Relaxed structures: CsRbMg3SiAs4

Shear strain was applied to CsRbMg3SiAs4 between [010] and [100]. The strain is the decrease of the right angle between them, in hundredths of a radian. Indices refer to the conventional cell of the ordered crystal (P2). Only the atoms relaxed in the strained cells.

CsRbMg3SiAs4 (P2), relaxed in LDA (VASP):
{"group": "P2", "cell": {"a": 6.028, "b": 6.014, "c": 7.713, "beta": 111.8}, "sites": [["As", "2e", 0.1297, 0.7252, 0.7939], ["As", "2e", 0.3244, 0.2712, 0.2053], ["Cs", "1d", 0.5, 0.7585, 0.5], ["Mg", "1a", 0, 0.9981, 0], ["Mg", "1c", 0.5, 0.4985, 0], ["Mg", "1c", 0.5, 0.9984, 0], ["Rb", "1b", 0, 0.2542, 0.5], ["Si", "1a", 0, 0.4995, 0]]}

CsRbMg3SiAs4 (P2), +1.5% shear strain between [010] and [100], relaxed in r2SCAN (our DFT code):
10
Lattice="0.0218 2.9069 7.4646 0.0241 3.2145 -7.4673 -6.1149 -0.0458 0" pbc="T T T"
Si -3.041 3.192 -7.459
Rb -4.495 4.633 -3.735
As -1.646 4.717 -1.452
As -4.448 1.355 -1.448
Mg -3.047 3.038 -0.013
Mg 0.011 3.061 0.007
As -1.682 1.37 1.455
As -4.414 4.711 1.45
Cs -1.454 4.5 3.727
Mg 0.009 2.907 7.452

CsRbMg3SiAs4 (P2), +1.5% shear strain between [010] and [100], relaxed in PBEsol (our DFT code):
10
Lattice="0.0217 2.8947 7.3094 0.024 3.1939 -7.3093 -6.0779 -0.0456 0" pbc="T T T"
Si -3.02 3.171 -7.301
Rb -4.484 4.607 -3.654
As -4.416 1.345 -1.471
As -1.639 4.696 -1.475
Mg -3.025 3.022 -0.012
Mg 0.012 3.044 0.009
As -1.674 1.358 1.481
As -4.382 4.688 1.476
Cs -1.443 4.478 3.651
Mg 0.01 2.895 7.297

CsRbMg3SiAs4 (P2), +3% shear strain between [010] and [100], relaxed in r2SCAN (our DFT code):
10
Lattice="0.0437 2.9069 7.4646 0.0482 3.2145 -7.4673 -6.1149 -0.0917 0" pbc="T T T"
Si -3.017 3.169 -7.45
Rb -4.46 4.599 -3.735
As -4.442 1.327 -1.446
As -1.606 4.699 -1.45
Mg -3.024 3.016 -0.025
Mg 0.034 3.061 0.016
As -1.678 1.352 1.457
As -4.373 4.684 1.452
Cs -1.42 4.486 3.724
Mg 0.03 2.908 7.44

CsRbMg3SiAs4 (P2), +3% shear strain between [010] and [100], relaxed in PBEsol (our DFT code):
10
Lattice="0.0434 2.8947 7.3094 0.0479 3.1939 -7.3093 -6.0779 -0.0912 0" pbc="T T T"
Si -2.996 3.149 -7.292
Rb -4.449 4.572 -3.653
As -4.409 1.317 -1.469
As -1.598 4.679 -1.473
Mg -3.003 2.999 -0.024
Mg 0.035 3.045 0.019
As -1.669 1.341 1.483
As -4.341 4.661 1.478
Cs -1.409 4.464 3.647
Mg 0.032 2.896 7.285

CsRbMg3SiAs4 (P2), +4.5% shear strain between [010] and [100], relaxed in r2SCAN (our DFT code):
10
Lattice="0.0655 2.9069 7.4646 0.0723 3.2145 -7.4673 -6.1149 -0.1375 0.0001" pbc="T T T"
Si -2.993 3.147 -7.442
Rb -4.425 4.564 -3.734
As -4.436 1.299 -1.443
As -1.565 4.682 -1.447
Mg -3.001 2.993 -0.036
Mg 0.058 3.061 0.025
As -1.673 1.334 1.46
As -4.333 4.657 1.455
Cs -1.386 4.472 3.72
Mg 0.052 2.908 7.428

CsRbMg3SiAs4 (P2), +4.5% shear strain between [010] and [100], relaxed in PBEsol (our DFT code):
10
Lattice="0.0651 2.8947 7.3094 0.0719 3.1939 -7.3093 -6.0779 -0.1368 0" pbc="T T T"
Si -2.973 3.126 -7.284
Rb -4.415 4.537 -3.653
As -4.403 1.289 -1.467
As -1.558 4.662 -1.47
Mg -2.98 2.977 -0.036
Mg 0.058 3.045 0.028
As -1.665 1.323 1.486
As -4.301 4.634 1.48
Cs -1.375 4.451 3.644
Mg 0.053 2.896 7.272

CsRbMg3SiAs4 (P2), +4.5% shear strain between [010] and [100], relaxed in LDA (VASP):
10
Lattice="0.0644 2.8652 7.1606 0.0711 3.1633 -7.1612 -6.0138 -0.1354 0" pbc="T T T"
Si -2.939 3.097 -7.136
Rb -4.382 4.494 -3.58
As -4.364 1.284 -1.463
As -1.533 4.606 -1.468
Mg -2.948 2.948 -0.037
Mg 0.058 3.015 0.031
As -1.638 1.321 1.483
As -4.265 4.579 1.475
Cs -1.352 4.405 3.569
Mg 0.053 2.867 7.123
